Relaxed point defects in Cu2ZnSiTeSe3 (Cm)

Each is one defect in a periodic cell, named by the atoms that it adds and removes. Nearby atoms may have rearranged, and its site needn't be the most stable one. Unless it was free, the lattice is the bulk crystal's, which may come from another functional.

One interstitial H atom (Cu12HSe18Si6Te6Zn6, charge +1), relaxed in r2SCAN:
49
Lattice="7.9518 -3.9662 -5.6477 4.0678 -7.9324 5.6421 -4.0678 -7.9324 -5.6421" pbc="T T T"
Se 3.995 -7.931 -7.195
Te 3.827 -11.93 -7.091
Cu -0.07 -10.049 -5.7
Cu 3.903 -9.817 -5.734
Cu 3.96 -6.062 -5.683
Cu 3.936 -14.01 -5.649
Cu 7.957 -13.766 -5.596
Cu 7.905 -9.614 -5.292
Se 5.947 -17.965 -4.358
Se -2.064 -10.051 -4.367
Se 1.93 -9.84 -4.374
Se 1.939 -6.066 -4.383
Se -2.064 -5.831 -4.366
Se 5.946 -5.847 -4.352
Se 1.924 -14.012 -4.348
Se 5.934 -13.762 -4.335
Se 5.841 -10.023 -4.308
Si 1.995 -7.953 -3.063
Zn -2.098 -7.942 -3.072
Zn 6.04 -15.879 -2.98
Si 9.876 -15.881 -2.966
Zn 2.039 -11.939 -2.969
Zn 2.084 -3.972 -2.996
Si 5.896 -3.97 -2.982
Si 5.889 -11.911 -2.936
Zn 6.052 -7.911 -2.942
Si 9.913 -7.905 -2.921
Se 0.046 -8.096 -1.683
Se 4.073 -3.983 -1.563
Te 3.901 -15.883 -1.459
Se 4.053 -11.917 -1.543
Se 8.076 -7.936 -1.53
Te -0.083 -3.958 -1.483
Te -0.084 -11.865 -1.419
Te 7.902 -11.892 -1.435
Te 3.896 -7.947 -1.426
H 0.117 -6.626 -1.164
Cu 4 -13.793 -0.057
Cu -0.004 -13.986 -0.03
Cu 4.007 -10.059 -0.034
Cu 8.007 -9.804 -0.02
Cu 4.008 -5.835 -0.048
Cu -0.005 -1.877 -0.026
Se 2.024 -10.033 1.323
Se 5.998 -9.809 1.291
Se 2.061 -5.826 1.363
Zn 2.1 -7.955 2.723
Si 5.948 -7.946 2.684
Se 4.132 -7.935 4.115

One interstitial H atom (Cu12HSe18Si6Te6Zn6, charge -1), loosely relaxed in r2SCAN:
49
Lattice="7.9518 -3.9662 -5.6477 4.0678 -7.9324 5.6421 -4.0678 -7.9324 -5.6421" pbc="T T T"
Se 4.03 -7.967 -7.146
Te 3.877 -11.94 -7.031
Cu -0.007 -10.048 -5.638
Cu 3.995 -9.841 -5.623
Cu 3.981 -6.099 -5.609
Cu 3.969 -13.991 -5.524
Se -2.028 -9.942 -4.369
Se 5.979 -17.993 -4.286
Se 1.94 -14.002 -4.273
Se 5.997 -13.776 -4.286
Se 5.994 -10.075 -4.295
Se 1.981 -9.833 -4.308
Se 1.948 -6.078 -4.313
Se -2.089 -5.84 -4.338
Se 5.988 -5.849 -4.295
H 8.156 -7.945 -3.997
Si 9.398 -7.957 -3.192
Zn -1.96 -7.932 -2.97
Zn 6.069 -15.88 -2.933
Si 5.902 -11.92 -2.901
Si 1.904 -7.961 -2.94
Zn 6.161 -7.963 -2.894
Zn 2.038 -4.001 -2.899
Si 5.928 -3.994 -2.905
Zn 1.911 -11.911 -2.839
Te -0.325 -11.913 -1.56
Se 0.065 -7.989 -1.556
Se 4.043 -11.925 -1.518
Se 4.088 -3.997 -1.499
Te 3.918 -15.887 -1.422
Te 7.924 -11.934 -1.388
Te 3.925 -7.972 -1.446
Te -0.109 -4.002 -1.389
Se 8.016 -7.977 -1.292
Cu -0.015 -13.923 -0.069
Cu -0.008 -9.909 -0.08
Cu 4.006 -13.792 0.002
Cu 3.992 -10.054 -0.002
Cu 0.042 -6.165 -0.024
Cu 4.045 -5.896 -0.016
Cu 0.044 -1.839 -0.034
Cu 8.007 -9.901 0.116
Se 1.975 -10.066 1.307
Se 2.035 -5.97 1.274
Se 5.972 -9.841 1.365
Si 1.964 -11.92 2.705
Zn 2.093 -7.98 2.675
Si 5.947 -7.948 2.724
Se 4.11 -7.925 4.113

One interstitial H atom (Cu12HSe18Si6Te6Zn6, charge +1), loosely relaxed in HSE06:
49
Lattice="7.9518 -3.9662 -5.6477 4.0678 -7.9324 5.6421 -4.0678 -7.9324 -5.6421" pbc="T T T"
Se 4.01 -7.927 -7.213
Te 3.806 -11.94 -7.093
Cu -0.049 -10.051 -5.689
Cu 3.916 -9.815 -5.738
Cu 3.961 -6.071 -5.654
Cu 3.934 -14.021 -5.613
Cu 7.96 -13.77 -5.587
Cu 7.896 -9.609 -5.254
Se -2.062 -10.08 -4.356
Se 1.945 -9.835 -4.371
Se 1.925 -6.084 -4.362
Se -2.063 -5.821 -4.353
Se 5.946 -17.977 -4.345
Se 1.906 -14.019 -4.325
Se 5.937 -13.743 -4.315
Se 5.833 -10.038 -4.282
Se 5.948 -5.831 -4.331
Si 1.999 -7.967 -3.076
Zn -2.143 -7.949 -3.092
Zn 6.046 -15.874 -2.982
Si 9.882 -15.888 -2.965
Zn 2.043 -11.928 -2.962
Si 5.896 -3.964 -2.982
Zn 2.067 -3.949 -3.012
Si 5.896 -11.909 -2.93
Zn 6.045 -7.903 -2.942
Se 0.057 -8.093 -1.729
Se 4.067 -11.903 -1.557
Se 8.088 -7.924 -1.551
Se 4.074 -3.965 -1.598
Te 3.896 -15.881 -1.469
Te -0.091 -3.983 -1.491
Te -0.095 -11.859 -1.428
Te 7.89 -11.899 -1.43
Te 3.877 -7.941 -1.437
H 0.13 -6.647 -1.266
Cu 3.996 -13.781 -0.081
Cu 3.999 -5.813 -0.077
Cu 0 -13.981 -0.03
Cu 4.027 -10.053 -0.017
Cu 8.002 -9.794 -0.029
Cu -0.006 -1.909 -0.021
Se 2.028 -10.05 1.346
Se 6.005 -9.778 1.305
Se 2.066 -5.822 1.384
Zn 2.101 -7.963 2.744
Si 5.95 -7.938 2.691
Si 1.964 -3.948 2.723
Se 4.149 -7.947 4.111

One interstitial H atom (Cu12HSe18Si6Te6Zn6, charge -1), loosely relaxed in HSE06:
49
Lattice="7.9518 -3.9662 -5.6477 4.0678 -7.9324 5.6421 -4.0678 -7.9324 -5.6421" pbc="T T T"
Se 4.037 -7.951 -7.18
Te 3.857 -11.95 -7.046
Cu 3.979 -9.828 -5.652
Cu 0.012 -10.043 -5.639
Cu 3.982 -6.11 -5.582
Cu 3.958 -14.007 -5.522
Se -2.015 -9.952 -4.351
Se 5.977 -18.01 -4.282
Se 1.929 -14.011 -4.257
Se 5.995 -13.753 -4.288
Se 5.984 -10.082 -4.289
Se 1.988 -9.814 -4.291
Se 1.935 -6.093 -4.3
Se -2.077 -5.83 -4.311
Se 5.991 -5.841 -4.271
H 8.125 -7.952 -4.037
Si 9.406 -7.954 -3.21
Zn 6.067 -15.873 -2.958
Si 5.905 -11.915 -2.907
Si 1.896 -7.957 -2.939
Zn 6.137 -7.971 -2.891
Zn -1.958 -7.942 -2.947
Zn 2.035 -4.006 -2.89
Si 5.931 -3.99 -2.908
Zn 1.904 -11.902 -2.824
Te -0.362 -11.919 -1.58
Se 0.079 -7.988 -1.558
Se 4.059 -11.913 -1.539
Te 3.904 -7.972 -1.463
Se 4.103 -3.992 -1.521
Te 3.907 -15.89 -1.449
Te 7.904 -11.947 -1.401
Te -0.126 -4.005 -1.392
Se 8.033 -7.979 -1.332
Cu 0.001 -13.912 -0.058
Cu 0.008 -9.923 -0.068
Cu 3.999 -13.79 -0.023
Cu 4.015 -10.048 0.006
Cu 0.054 -6.159 -0.012
Cu 4.037 -5.892 -0.029
Cu 0.044 -1.85 -0.015
Cu 7.998 -9.902 0.099
Se 1.991 -10.077 1.334
Se 2.042 -5.961 1.308
Se 5.981 -9.827 1.39
Si 1.974 -11.921 2.708
Zn 2.104 -7.98 2.71
Si 5.95 -7.944 2.725
Se 4.136 -7.929 4.115

One Si vacancy (Cu16Se24Si7Te8Zn8, net moment 0.8 μB), relaxed in r2SCAN:
63
Lattice="-8.0131 -7.9324 0.0038 8.0131 -7.9324 -0.0038 -23.9167 0 11.2992" pbc="T T T"
Cu 0.019 -14.016 0.02
Cu -0.04 -9.855 0.036
Cu -0.04 -6.01 0.036
Cu 0.019 -1.848 0.02
Cu -3.907 -10.078 0.077
Cu -3.907 -5.787 0.077
Se -2.005 -13.997 1.327
Se -5.987 -10.013 1.344
Se 2.012 -10.027 1.336
Se -1.963 -9.807 1.35
Se -1.963 -6.058 1.35
Se -5.987 -5.852 1.344
Se 2.012 -5.838 1.336
Se -2.005 -1.868 1.327
Zn -1.91 -11.819 2.59
Zn -1.91 -4.045 2.59
Si -6.06 -11.891 2.716
Si -10.086 -7.932 2.706
Si -6.06 -3.974 2.716
Zn -5.799 -7.932 2.821
Zn 1.965 -7.932 2.804
Se -7.906 -11.91 4.122
Te -16.29 -7.932 4.068
Se -11.929 -7.932 4.129
Se -3.789 -7.932 4.076
Se -7.906 -3.955 4.122
Te -12.043 -11.937 4.235
Te -8.062 -7.932 4.218
Te -12.043 -3.927 4.235
Cu -12.012 -14.121 5.602
Cu -7.959 -10.042 5.631
Cu -15.942 -9.926 5.556
Cu -11.947 -9.811 5.631
Cu -11.947 -6.053 5.631
Cu -15.942 -5.939 5.556
Cu -7.959 -5.822 5.631
Cu -12.012 -1.743 5.602
Se -17.972 -10.028 6.935
Se -13.972 -9.79 6.942
Se -13.972 -6.074 6.942
Se -17.972 -5.837 6.935
Se -13.981 -13.988 6.986
Se -9.955 -10.015 6.985
Se -9.955 -5.85 6.985
Se -13.981 -1.877 6.986
Zn -13.873 -11.884 8.337
Zn -17.883 -7.932 8.311
Zn -13.873 -3.981 8.337
Si -18.026 -11.884 8.351
Si -22.052 -7.932 8.38
Si -14.004 -7.932 8.365
Zn -9.87 -7.932 8.415
Si -18.026 -3.98 8.351
Se -19.861 -11.904 9.772
Se -23.857 -7.932 9.835
Se -15.857 -7.932 9.768
Se -19.861 -3.961 9.772
Te -24.015 -11.924 9.877
Te -28.04 -7.932 9.945
Te -20.011 -7.932 9.873
Te -24.015 -3.941 9.877
Cu -19.912 -10.033 11.295
Cu -19.912 -5.832 11.295
